Relaxed structures: Pnma MoO3(100) on R-3m NaTmS2(10-11)

7 cells of MoO3(100) on 4 of NaTmS2(10-11), with [01-2] along [2-31-1]; the film is strained by +2.9% and +0.0% in the plane and −1.5% along its normal. The learned potential PET-MAD placed the film on the substrate, for up to three pairs of terminations. DFT then relaxed up to 6 Å on each side of the interface, with the rest of the substrate held and the rest of the film rigid, and the same atoms of each slab alone.

The interface (42 Mo, 24 Na, 126 O, 48 S and 24 Tm atoms), relaxed in r2SCAN+rVV10:
264
Lattice="-5.844 -6.6456 0 9.7401 -6.6456 0 0 0 53.76" pbc="T T F"
Na 5.81 -9.868 6.648
Na 3.862 -3.223 6.648
S 3.921 -8.06 7.124
S 1.973 -1.414 7.124
S -0.024 -8.139 7.172
S 7.768 -8.139 7.172
Tm -1.926 -6.653 8.214
Tm 1.927 -6.739 8.172
Tm 5.867 -6.653 8.214
Tm -0.021 -0.093 8.172
S 1.973 -11.54 8.944
S -3.919 -4.856 8.892
S 0.024 -4.895 8.944
S 3.873 -4.856 8.892
Na 0.029 -9.59 9.708
Na 3.866 -9.577 9.693
Na -1.919 -2.945 9.708
Na 1.918 -2.932 9.693
S 1.959 -7.653 10.656
S -1.959 -7.646 10.661
S 5.833 -7.646 10.661
S 0.011 -1.007 10.656
Tm -3.899 -5.888 11.469
Tm 0.004 -5.899 11.464
Tm 3.893 -5.888 11.469
Tm 7.796 -5.899 11.464
S 3.896 -10.879 12.373
S -1.948 -4.233 12.373
S 1.948 -4.233 12.373
S 5.844 -4.233 12.373
Na -1.948 -8.93 13.179
Na 1.948 -8.93 13.179
Na 5.844 -8.93 13.179
Na 0 -2.284 13.179
S -3.896 -6.98 13.985
S 0 -6.98 13.985
S 3.896 -6.98 13.985
S 7.792 -6.98 13.985
Tm 3.896 -11.967 14.842
Tm -1.948 -5.321 14.842
Tm 1.948 -5.321 14.842
Tm 5.844 -5.321 14.842
S 1.948 -10.308 15.698
S 5.844 -10.308 15.698
S 0 -3.662 15.698
S 3.896 -3.662 15.698
Na 0 -8.359 16.504
Na 3.896 -8.359 16.504
Na 7.792 -8.359 16.504
Na 1.948 -1.713 16.504
S 3.896 -13.055 17.311
S -1.948 -6.409 17.311
S 1.948 -6.409 17.311
S 5.844 -6.409 17.311
Tm 1.948 -11.396 18.167
Tm -3.896 -4.75 18.167
Tm 0 -4.75 18.167
Tm 3.896 -4.75 18.167
S 0 -9.737 19.023
S 3.896 -9.737 19.023
S -1.948 -3.091 19.023
S 1.948 -3.091 19.023
Na -1.948 -7.788 19.83
Na 1.948 -7.788 19.83
Na 5.844 -7.788 19.83
Na 0 -1.142 19.83
S -3.896 -5.838 20.636
S 0 -5.838 20.636
S 3.896 -5.838 20.636
S 7.792 -5.838 20.636
Tm 3.88 -10.843 21.51
Tm -1.939 -4.171 21.496
Tm 1.959 -4.176 21.524
Tm 5.843 -4.176 21.486
S 1.943 -9.187 22.333
S -1.921 -9.124 22.259
S 0.004 -2.521 22.346
S 5.825 -9.228 22.369
Na -3.921 -7.165 23.041
Na 3.836 -7.266 23.195
Na 0.121 -7.164 23.18
Na 7.745 -7.209 23.177
S 3.823 -11.963 23.94
S -1.848 -5.205 23.972
S 5.779 -5.224 23.983
S 2.005 -5.147 24.067
Tm 5.78 -10.387 24.814
Tm 1.923 -10.22 24.846
Tm 3.928 -3.357 24.76
Tm 0.094 -3.419 24.882
S 2.017 -1.752 25.408
S 7.682 -8.733 25.452
S 0.099 -8.536 25.579
S 3.928 -8.844 25.663
Na -1.937 -6.818 26.072
Na 5 -6.485 26.166
O 1.726 -10.984 27.088
O -4.113 -5.025 27.069
O 3.966 -3.624 27.132
O 0.223 -2.791 27.213
O 6.395 -7.678 27.382
O 2.965 -6.711 27.354
O -0.56 -5.648 27.352
Mo -4.36 -5.288 28.747
Mo 1.756 -10.975 28.808
O -1.256 -7.869 28.752
O -4.851 -6.968 28.793
Mo 3.972 -3.45 28.841
O 2.366 -8.89 28.878
Mo -0.74 -6.202 28.949
Mo 0.343 -2.527 28.888
O 6.003 -9.824 28.976
Mo 6.487 -8.15 29.001
Mo 2.854 -7.203 28.958
O 3.655 -11.204 29.235
O 7.115 -5.952 29.17
O 0.018 -10.207 29.309
O 3.513 -5.056 29.278
O 2.268 -2.641 29.305
O -2.522 -5.525 29.372
O -0.094 -4.126 29.395
O -1.352 -1.699 29.372
O 4.705 -7.436 29.491
O 1.109 -6.508 29.463
O 1.86 -10.637 31.107
O -4.31 -4.99 31.096
O 4.09 -3.031 31.127
O 6.583 -7.808 31.157
O 2.937 -6.88 31.189
O -0.701 -5.954 31.153
O 0.476 -2.082 31.162
O 4.221 -9.214 31.482
O 0.595 -8.249 31.487
O -3.033 -7.294 31.472
O 8.939 -6.341 31.471
O 5.331 -5.385 31.486
O 1.705 -4.443 31.489
O -1.94 -3.509 31.47
Mo 3.717 -10.871 31.671
Mo 0.116 -9.914 31.67
Mo 8.487 -8.015 31.675
Mo 4.834 -7.046 31.677
Mo 1.204 -6.105 31.68
Mo -2.445 -5.169 31.671
Mo 2.351 -2.322 31.672
O 3.673 -11.049 33.331
O 0.055 -10.1 33.331
O 4.786 -7.252 33.331
O 1.168 -6.302 33.331
O -2.45 -5.353 33.331
O 2.281 -2.505 33.331
O -1.336 -1.556 33.331
O 6.04 -9.627 33.888
O 2.422 -8.678 33.888
O -1.196 -7.728 33.888
O -4.813 -6.779 33.888
O 7.153 -5.83 33.888
O 3.535 -4.88 33.888
O -0.082 -3.931 33.888
Mo 6.088 -9.454 35.554
Mo 2.47 -8.504 35.554
Mo -1.147 -7.555 35.554
Mo -4.765 -6.605 35.554
Mo 7.201 -5.656 35.554
Mo 3.583 -4.707 35.554
Mo -0.034 -3.757 35.554
O 1.853 -10.654 35.758
O 6.584 -7.805 35.758
O 2.966 -6.856 35.758
O -0.652 -5.907 35.758
O -4.269 -4.957 35.758
O 4.079 -3.059 35.758
O 0.462 -2.109 35.758
O 4.201 -9.277 36.056
O 0.584 -8.328 36.056
O -3.034 -7.379 36.056
O 8.932 -6.429 36.056
O 5.315 -5.48 36.056
O 1.697 -4.531 36.056
O -1.921 -3.581 36.056
O 6.007 -9.762 37.859
O 2.389 -8.813 37.859
O -1.229 -7.864 37.859
O -4.846 -6.914 37.859
O 7.12 -5.965 37.859
O 3.502 -5.016 37.859
O -0.115 -4.066 37.859
O 3.627 -11.237 38.161
O 0.009 -10.288 38.161
O 4.74 -7.439 38.161
O 1.122 -6.49 38.161
O -2.496 -5.541 38.161
O 2.235 -2.693 38.161
O -1.382 -1.743 38.161
Mo 4.118 -9.587 38.361
Mo 0.5 -8.638 38.361
Mo -3.118 -7.688 38.361
Mo 8.849 -6.739 38.361
Mo 5.231 -5.79 38.361
Mo 1.613 -4.84 38.361
Mo -2.005 -3.891 38.361
O 4.168 -9.404 40.026
O 0.55 -8.455 40.026
O -3.068 -7.505 40.026
O 8.899 -6.556 40.026
O 5.281 -5.607 40.026
O 1.663 -4.657 40.026
O -1.955 -3.708 40.026
O 1.799 -10.835 40.602
O 6.53 -7.987 40.602
O 2.913 -7.038 40.602
O -0.705 -6.088 40.602
O -4.323 -5.139 40.602
O 4.026 -3.24 40.602
O 0.408 -2.291 40.602
Mo 1.752 -11.015 42.265
Mo 6.483 -8.167 42.265
Mo 2.865 -7.217 42.265
Mo -0.753 -6.268 42.265
Mo -4.37 -5.319 42.265
Mo 3.978 -3.42 42.265
Mo 0.361 -2.47 42.265
O 6.005 -9.824 42.467
O 2.388 -8.874 42.467
O -1.23 -7.925 42.467
O -4.848 -6.975 42.467
O 7.118 -6.026 42.467
O 3.501 -5.077 42.467
O -0.117 -4.127 42.467
O 3.643 -11.196 42.768
O 0.026 -10.246 42.768
O 4.757 -7.398 42.768
O 1.139 -6.449 42.768
O -2.479 -5.499 42.768
O 2.252 -2.651 42.768
O -1.366 -1.702 42.768
O 1.843 -10.693 44.577
O 6.574 -7.845 44.577
O 2.956 -6.896 44.577
O -0.662 -5.946 44.577
O -4.28 -4.997 44.577
O 4.069 -3.098 44.577
O 0.451 -2.149 44.577
O 4.214 -9.213 44.901
O 0.596 -8.264 44.901
O -3.021 -7.314 44.901
O 8.945 -6.365 44.901
O 5.327 -5.416 44.901
O 1.71 -4.466 44.901
O -1.908 -3.517 44.901
Mo 3.729 -10.874 45.092
Mo 0.112 -9.925 45.092
Mo 8.46 -8.026 45.092
Mo 4.843 -7.077 45.092
Mo 1.225 -6.128 45.092
Mo -2.393 -5.178 45.092
Mo 2.338 -2.33 45.092
O 3.678 -11.073 46.745
O 0.06 -10.123 46.745
O 4.791 -7.275 46.745
O 1.174 -6.326 46.745
O -2.444 -5.376 46.745
O 2.287 -2.528 46.745
O -1.331 -1.579 46.745

The strained slab of Pnma MoO3(100) alone (42 Mo and 126 O atoms), relaxed in r2SCAN+rVV10:
168
Lattice="-5.844 -6.6456 0 9.7401 -6.6456 0 0 0 33.6" pbc="T T F"
O 1.894 -10.806 7.097
O 6.626 -7.947 7.099
O 3.005 -7.005 7.098
O -0.611 -6.058 7.097
O -4.23 -5.111 7.097
O 4.122 -3.203 7.099
O 0.503 -2.256 7.1
Mo 1.844 -10.99 8.753
Mo 6.574 -8.142 8.754
Mo 2.956 -7.193 8.754
Mo -0.661 -6.244 8.752
Mo -4.278 -5.294 8.753
Mo 4.07 -3.396 8.754
Mo 0.452 -2.446 8.755
O 2.474 -8.854 8.947
O -1.14 -7.907 8.944
O -4.76 -6.956 8.941
O 7.21 -6.008 8.942
O -0.028 -4.108 8.949
O 6.089 -9.803 8.954
O 3.588 -5.057 8.951
O 3.733 -11.17 9.258
O 0.116 -10.219 9.258
O 4.844 -7.375 9.259
O 1.227 -6.425 9.26
O -2.389 -5.474 9.259
O 2.341 -2.628 9.259
O -1.277 -1.675 9.258
O 1.937 -10.648 11.058
O 6.667 -7.802 11.06
O 3.049 -6.851 11.059
O -0.568 -5.9 11.058
O -4.186 -4.951 11.058
O 4.163 -3.054 11.06
O 0.544 -2.109 11.062
O 4.307 -9.172 11.359
O 0.69 -8.222 11.358
O -2.928 -7.274 11.361
O 9.035 -6.323 11.362
O 5.417 -5.373 11.361
O 1.798 -4.424 11.359
O -1.814 -3.476 11.36
Mo 3.826 -10.828 11.562
Mo 0.209 -9.878 11.562
Mo 8.557 -7.98 11.562
Mo 4.939 -7.03 11.562
Mo 1.321 -6.081 11.562
Mo -2.296 -5.132 11.562
Mo 2.434 -2.284 11.562
O 3.773 -11.017 13.222
O 0.155 -10.068 13.222
O 4.886 -7.22 13.222
O 1.268 -6.271 13.222
O -2.349 -5.321 13.222
O 2.382 -2.473 13.222
O -1.236 -1.524 13.222
O 6.14 -9.595 13.779
O 2.522 -8.646 13.779
O -1.095 -7.696 13.779
O -4.713 -6.747 13.779
O 7.253 -5.798 13.779
O 3.636 -4.848 13.779
O 0.018 -3.899 13.779
Mo 6.188 -9.422 15.445
Mo 2.571 -8.472 15.445
Mo -1.047 -7.523 15.445
Mo -4.665 -6.573 15.445
Mo 7.301 -5.624 15.445
Mo 3.684 -4.675 15.445
Mo 0.066 -3.725 15.445
O 1.953 -10.622 15.648
O 6.684 -7.774 15.648
O 3.066 -6.824 15.648
O -0.551 -5.875 15.648
O -4.169 -4.925 15.648
O 4.179 -3.027 15.648
O 0.562 -2.077 15.648
O 4.302 -9.245 15.947
O 0.684 -8.296 15.947
O -2.934 -7.347 15.947
O 9.033 -6.397 15.947
O 5.415 -5.448 15.947
O 1.797 -4.499 15.947
O -1.821 -3.549 15.947
O 6.107 -9.73 17.749
O 2.489 -8.781 17.749
O -1.128 -7.832 17.749
O -4.746 -6.882 17.749
O 7.22 -5.933 17.749
O 3.603 -4.984 17.749
O -0.015 -4.034 17.749
O 3.727 -11.205 18.051
O 0.109 -10.256 18.051
O 4.84 -7.407 18.051
O 1.222 -6.458 18.051
O -2.395 -5.509 18.051
O 2.336 -2.661 18.051
O -1.282 -1.711 18.051
Mo 4.218 -9.555 18.251
Mo 0.6 -8.606 18.251
Mo -3.017 -7.656 18.251
Mo 8.949 -6.707 18.251
Mo 5.331 -5.758 18.251
Mo 1.713 -4.808 18.251
Mo -1.904 -3.859 18.251
O 4.268 -9.372 19.916
O 0.65 -8.423 19.916
O -2.968 -7.473 19.916
O 8.999 -6.524 19.916
O 5.381 -5.575 19.916
O 1.763 -4.625 19.916
O -1.854 -3.676 19.916
O 1.9 -10.803 20.493
O 6.63 -7.955 20.493
O 3.013 -7.006 20.493
O -0.605 -6.056 20.493
O -4.223 -5.107 20.493
O 4.126 -3.208 20.493
O 0.508 -2.259 20.493
Mo 1.852 -10.983 22.156
Mo 6.583 -8.135 22.156
Mo 2.965 -7.185 22.156
Mo -0.652 -6.236 22.156
Mo -4.27 -5.287 22.156
Mo 4.079 -3.388 22.156
Mo 0.461 -2.438 22.156
O 6.105 -9.792 22.358
O 2.488 -8.842 22.358
O -1.13 -7.893 22.358
O -4.748 -6.943 22.358
O 7.219 -5.994 22.358
O 3.601 -5.045 22.358
O -0.017 -4.095 22.358
O 3.744 -11.164 22.659
O 0.126 -10.214 22.659
O 4.857 -7.366 22.659
O 1.239 -6.417 22.659
O -2.379 -5.467 22.659
O 2.352 -2.619 22.659
O -1.266 -1.67 22.659
O 1.943 -10.661 24.467
O 6.674 -7.813 24.467
O 3.056 -6.864 24.467
O -0.562 -5.914 24.467
O -4.179 -4.965 24.467
O 4.169 -3.066 24.467
O 0.551 -2.117 24.467
O 4.314 -9.181 24.791
O 0.697 -8.232 24.791
O -2.921 -7.282 24.791
O 9.045 -6.333 24.791
O 5.428 -5.384 24.791
O 1.81 -4.434 24.791
O -1.808 -3.485 24.791
Mo 3.83 -10.842 24.982
Mo 0.212 -9.893 24.982
Mo 4.943 -7.045 24.982
Mo 1.325 -6.096 24.982
Mo -2.293 -5.146 24.982
Mo 2.438 -2.298 24.982
Mo -1.179 -1.349 24.982
O 3.778 -11.041 26.635
O 0.161 -10.091 26.635
O 4.892 -7.243 26.635
O 1.274 -6.294 26.635
O -2.344 -5.344 26.635
O 2.387 -2.496 26.635
O -1.231 -1.547 26.635
